Relaxed crystal structures

Li2ZrO3 (C2/c), relaxed in r2SCANh:
{"group": "C2/c", "cell": {"a": 5.359, "b": 9.013, "c": 5.387, "beta": 112.05}, "sites": [["Zr", "4e", 0, 0.0914, 0.25], ["Li", "4e", 0, 0.4251, 0.25], ["Li", "4e", 0, 0.7413, 0.25], ["O", "4d", 0.25, 0.25, 0.5], ["O", "8f", 0.2694, 0.5756, 0.4873]]}

Li2ZnO2 (Fdd2), relaxed in r2SCANh:
{"group": "Fdd2", "cell": {"a": 6.671, "b": 6.703, "c": 8.649}, "sites": [["Li", "8a", 0, 0, 0.9638], ["Li", "8a", 0, 0, 0.235], ["Zn", "8a", 0, 0, 0.527], ["O", "16b", 0.2368, -0.0212, 0.1195]]}

Li2MgO2 (Fdd2), relaxed in r2SCANh:
{"group": "Fdd2", "cell": {"a": 6.712, "b": 6.704, "c": 8.7}, "sites": [["Li", "8a", 0, 0, 0.963], ["Li", "8a", 0, 0, 0.2268], ["Mg", "8a", 0, 0, 0.5181], ["O", "16b", 0.2393, -0.0248, 0.1166]]}

Li2BeO2 (I-42d), relaxed in r2SCANh:
{"group": "I-42d", "cell": {"a": 4.503, "c": 7.561}, "sites": [["Li", "8c", 0, 0, 0.3063], ["Be", "4a", 0, 0, 0], ["O", "8d", 0.1704, 0.25, 0.125]]}

Li2ZnO2 (I-42d), relaxed in r2SCANh:
{"group": "I-42d", "cell": {"a": 4.942, "c": 8.34}, "sites": [["Li", "8c", 0, 0, 0.3117], ["Zn", "4a", 0, 0, 0], ["O", "8d", 0.22, 0.25, 0.125]]}

Li4PbO4 (P-43m), relaxed in r2SCANh:
{"group": "P-43m", "cell": {"a": 4.563}, "sites": [["Pb", "1a", 0, 0, 0], ["Li", "1b", 0.5, 0.5, 0.5], ["Li", "3c", 0, 0.5, 0.5], ["O", "4e", 0.2627, 0.2627, 0.2627]]}

Li4SnO4 (P-43m), relaxed in r2SCANh:
{"group": "P-43m", "cell": {"a": 4.479}, "sites": [["Sn", "1a", 0, 0, 0], ["Li", "1b", 0.5, 0.5, 0.5], ["Li", "3c", 0, 0.5, 0.5], ["O", "4e", 0.2546, 0.2546, 0.2546]]}

Li4ZrO4 (P-43m), relaxed in r2SCANh:
{"group": "P-43m", "cell": {"a": 4.512}, "sites": [["Zr", "1a", 0, 0, 0], ["Li", "1b", 0.5, 0.5, 0.5], ["Li", "3c", 0, 0.5, 0.5], ["O", "4e", 0.2547, 0.2547, 0.2547]]}

Li2ZnO2 (P-42m), relaxed in r2SCANh:
{"group": "P-42m", "cell": {"a": 4.581, "c": 4.833}, "sites": [["Zn", "2e", 0.5, 0, 0], ["Li", "1b", 0.5, 0.5, 0.5], ["Li", "1d", 0.5, 0.5, 0], ["Li", "2f", 0.5, 0, 0.5], ["O", "4n", 0.2766, 0.2766, 0.2421]]}

Li2ZnO2 (I-4), relaxed in r2SCANh:
{"group": "I-4", "cell": {"a": 4.701, "c": 8.67}, "sites": [["Li", "2a", 0, 0, 0], ["Li", "2c", 0, 0.5, 0.25], ["Li", "4e", 0, 0, 0.2766], ["Zn", "4f", 0, 0.5, 0.5358], ["O", "8g", 0.2161, 0.2523, 0.1225]]}

Li2ZnO2 (P42/nmc), relaxed in r2SCANh:
{"group": "P4_2/nmc", "origin": 1, "cell": {"a": 3.234, "c": 9.095}, "sites": [["Zn", "2a", 0, 0, 0], ["Li", "4c", 0, 0, 0.2805], ["O", "4d", 0, 0.5, 0.1307]]}

Li2ZnO2 (P2/m), relaxed in r2SCANh:
{"group": "P2/m", "cell": {"a": 5.424, "b": 3.234, "c": 5.379, "beta": 92.35}, "sites": [["Li", "1a", 0, 0, 0], ["Li", "1e", 0.5, 0.5, 0], ["Li", "2n", 0.8415, 0.5, 0.7063], ["Zn", "2m", 0.3164, 0, 0.6468], ["O", "2m", 0.3226, 0, 0.271], ["O", "2n", 0.8224, 0.5, 0.213]]}
